Relaxed structures from a DFT study of these cases:
- pseudomorphic Ru on Pd(100)
- Ru (P63/mmc)

They can include metastable forms and reference structures, such as a clean host or a free molecule. Learned potentials proposed many of the starting structures, and made any amorphous part.

Whole layers (Pd9Ru, net moment 5.9 μB), relaxed in r2SCAN+rVV10 with the first 2 atoms held:
10
Lattice="2.7509 0 0 0 2.7509 0 0 0 37.6" pbc="T T F"
Pd 0 0 2
Pd 1.375 1.375 3.945
Pd 0 0 5.885
Pd 1.375 1.375 7.839
Pd 0 0 9.792
Pd 1.375 1.375 11.74
Pd 0 0 13.683
Pd 1.375 1.375 15.634
Pd 0 0 17.634
Ru 1.375 1.375 19.537

Whole layers (Pd9Ru), relaxed in PBEsol with the first 2 atoms held:
10
Lattice="2.7403 0 0 0 2.7403 0 0 0 37.4549" pbc="T T F"
Pd 0 0 1.992
Pd 1.37 1.37 3.93
Pd 0 0 5.861
Pd 1.37 1.37 7.796
Pd 0 0 9.73
Pd 1.37 1.37 11.666
Pd 0 0 13.607
Pd 1.37 1.37 15.564
Pd 0 0 17.542
Ru 1.37 1.37 19.319

Whole layers (Pd9Ru), relaxed in rev-vdW-DF2 with the first 2 atoms held:
10
Lattice="2.769 0 0 0 2.769 0 0 0 37.8474" pbc="T T F"
Pd 0 0 2.013
Pd 1.385 1.385 3.971
Pd 0 0 5.923
Pd 1.385 1.385 7.878
Pd 0 0 9.833
Pd 1.385 1.385 11.79
Pd 0 0 13.751
Pd 1.385 1.385 15.731
Pd 0 0 17.725
Ru 1.385 1.385 19.518

Whole layers (Pd9Ru, net moment 2.9 μB), relaxed in RPBE with the first 2 atoms held:
10
Lattice="2.8144 0 0 0 2.8144 0 0 0 38.4671" pbc="T T F"
Pd 0 0 2.046
Pd 1.407 1.407 4.036
Pd 0 0 6.02
Pd 1.407 1.407 8.013
Pd 0 0 10.004
Pd 1.407 1.407 11.995
Pd 0 0 13.988
Pd 1.407 1.407 15.999
Pd 0 0 18.035
Ru 1.407 1.407 19.836

Whole layers (Pd9Ru2, net moment 2 μB), relaxed in r2SCAN+rVV10 with the first 2 atoms held:
11
Lattice="2.7509 0 0 0 2.7509 0 0 0 37.6" pbc="T T F"
Pd 0 0 2
Pd 1.375 1.375 3.945
Pd 0 0 5.885
Pd 1.376 1.376 7.839
Pd 0 0 9.793
Pd 1.376 1.376 11.74
Pd 0 0 13.684
Pd 1.376 1.376 15.642
Pd 0 0 17.609
Ru 1.376 1.376 19.577
Ru 0 0 21.179

Whole layers (Pd9Ru2), relaxed in PBEsol with the first 2 atoms held:
11
Lattice="2.7403 0 0 0 2.7403 0 0 0 37.4549" pbc="T T F"
Pd 0 0 1.992
Pd 1.37 1.37 3.93
Pd 0 0 5.862
Pd 1.37 1.37 7.797
Pd 0 0 9.733
Pd 1.37 1.37 11.668
Pd 0 0 13.607
Pd 1.37 1.37 15.556
Pd 0 0 17.516
Ru 1.37 1.37 19.464
Ru 0 0 21.087

Whole layers (Pd9Ru2), relaxed in rev-vdW-DF2 with the first 2 atoms held:
11
Lattice="2.769 0 0 0 2.769 0 0 0 37.8474" pbc="T T F"
Pd 0 0 2.013
Pd 1.385 1.385 3.971
Pd 0 0 5.923
Pd 1.385 1.385 7.88
Pd 0 0 9.836
Pd 1.385 1.385 11.792
Pd 0 0 13.751
Pd 1.385 1.385 15.722
Pd 0 0 17.702
Ru 1.385 1.385 19.665
Ru 0 0 21.292

Whole layers (Pd9Ru2, net moment 1.8 μB), relaxed in RPBE with the first 2 atoms held:
11
Lattice="2.8144 0 0 0 2.8144 0 0 0 38.4671" pbc="T T F"
Pd 0 0 2.046
Pd 1.407 1.407 4.036
Pd 0 0 6.019
Pd 1.407 1.407 8.011
Pd 0 0 10.003
Pd 1.407 1.407 11.992
Pd 0 0 13.982
Pd 1.407 1.407 15.985
Pd 0 0 17.997
Ru 1.407 1.407 19.991
Ru 0 0 21.601

Whole layers (Pd9Ru3, net moment 4.7 μB), relaxed in r2SCAN+rVV10 with the first 2 atoms held:
12
Lattice="2.7509 0 0 0 2.7509 0 0 0 37.6" pbc="T T F"
Pd 0 0 2
Pd 1.375 1.375 3.945
Pd 0.001 0.001 5.886
Pd 1.377 1.377 7.84
Pd 0.002 0.002 9.793
Pd 1.378 1.378 11.741
Pd 0.003 0.003 13.686
Pd 1.379 1.379 15.649
Pd 0.004 0.004 17.626
Ru 1.379 1.379 19.509
Ru 0.003 0.003 21.335
Ru 1.379 1.379 23.085

Whole layers (Pd9Ru3), relaxed in PBEsol with the first 2 atoms held:
12
Lattice="2.7403 0 0 0 2.7403 0 0 0 37.4549" pbc="T T F"
Pd 0 0 1.992
Pd 1.37 1.37 3.93
Pd 0 0 5.861
Pd 1.37 1.37 7.797
Pd 0 0 9.733
Pd 1.37 1.37 11.67
Pd 0 0 13.61
Pd 1.37 1.37 15.562
Pd 0 0 17.533
Ru 1.37 1.37 19.4
Ru 0 0 21.251
Ru 1.371 1.371 22.98

Whole layers (Pd9Ru3), relaxed in rev-vdW-DF2 with the first 2 atoms held:
12
Lattice="2.769 0 0 0 2.769 0 0 0 37.8474" pbc="T T F"
Pd 0 0 2.013
Pd 1.385 1.385 3.971
Pd 0.001 0.001 5.923
Pd 1.386 1.386 7.879
Pd 0.002 0.002 9.834
Pd 1.387 1.387 11.792
Pd 0.003 0.003 13.752
Pd 1.388 1.388 15.724
Pd 0.004 0.004 17.714
Ru 1.389 1.389 19.596
Ru 0.004 0.004 21.45
Ru 1.389 1.389 23.19

Whole layers (Pd9Ru3, net moment 2.4 μB), relaxed in RPBE with the first 2 atoms held:
12
Lattice="2.8144 0 0 0 2.8144 0 0 0 38.4671" pbc="T T F"
Pd 0 0 2.046
Pd 1.407 1.407 4.036
Pd 0 0 6.019
Pd 1.407 1.407 8.012
Pd 0 0 10.004
Pd 1.407 1.407 11.995
Pd 0 0 13.987
Pd 1.407 1.407 15.993
Pd 0 0 18.017
Ru 1.407 1.407 19.912
Ru 0 0 21.781
Ru 1.407 1.407 23.507

Whole layers (Pd9Ru, net moment 1.7 μB), relaxed in r2SCAN+rVV10 with the first 2 atoms held:
10
Lattice="2.7509 0 0 0 2.7509 0 0 0 37.6" pbc="T T F"
Pd 0 0 2
Pd 1.375 1.375 3.945
Pd 0 0 5.888
Pd 1.375 1.375 7.841
Pd 0 0 9.787
Pd 1.375 1.375 11.738
Pd 0 0 13.703
Pd 1.375 1.375 15.68
Ru 0 0 17.52
Pd 1.375 1.375 19.336

Whole layers (Pd9Ru), relaxed in PBEsol with the first 2 atoms held:
10
Lattice="2.7403 0 0 0 2.7403 0 0 0 37.4549" pbc="T T F"
Pd 0 0 1.992
Pd 1.37 1.37 3.93
Pd 0 0 5.86
Pd 1.37 1.37 7.793
Pd 0 0 9.727
Pd 1.37 1.37 11.672
Pd 0 0 13.629
Pd 1.37 1.37 15.591
Ru 0 0 17.421
Pd 1.37 1.37 19.221

Whole layers (Pd9Ru), relaxed in rev-vdW-DF2 with the first 2 atoms held:
10
Lattice="2.769 0 0 0 2.769 0 0 0 37.8474" pbc="T T F"
Pd 0 0 2.013
Pd 1.385 1.385 3.971
Pd 0 0 5.922
Pd 1.385 1.385 7.876
Pd 0 0 9.83
Pd 1.385 1.385 11.795
Pd 0 0 13.774
Pd 1.385 1.385 15.754
Ru 0 0 17.594
Pd 1.385 1.385 19.411

Whole layers (Pd9Ru, net moment 1.4 μB), relaxed in RPBE with the first 2 atoms held:
10
Lattice="2.8144 0 0 0 2.8144 0 0 0 38.4671" pbc="T T F"
Pd 0 0 2.046
Pd 1.407 1.407 4.036
Pd 0 0 6.019
Pd 1.407 1.407 8.009
Pd 0 0 9.997
Pd 1.407 1.407 11.996
Pd 0 0 14.008
Pd 1.407 1.407 16.022
Ru 0 0 17.872
Pd 1.407 1.407 19.699
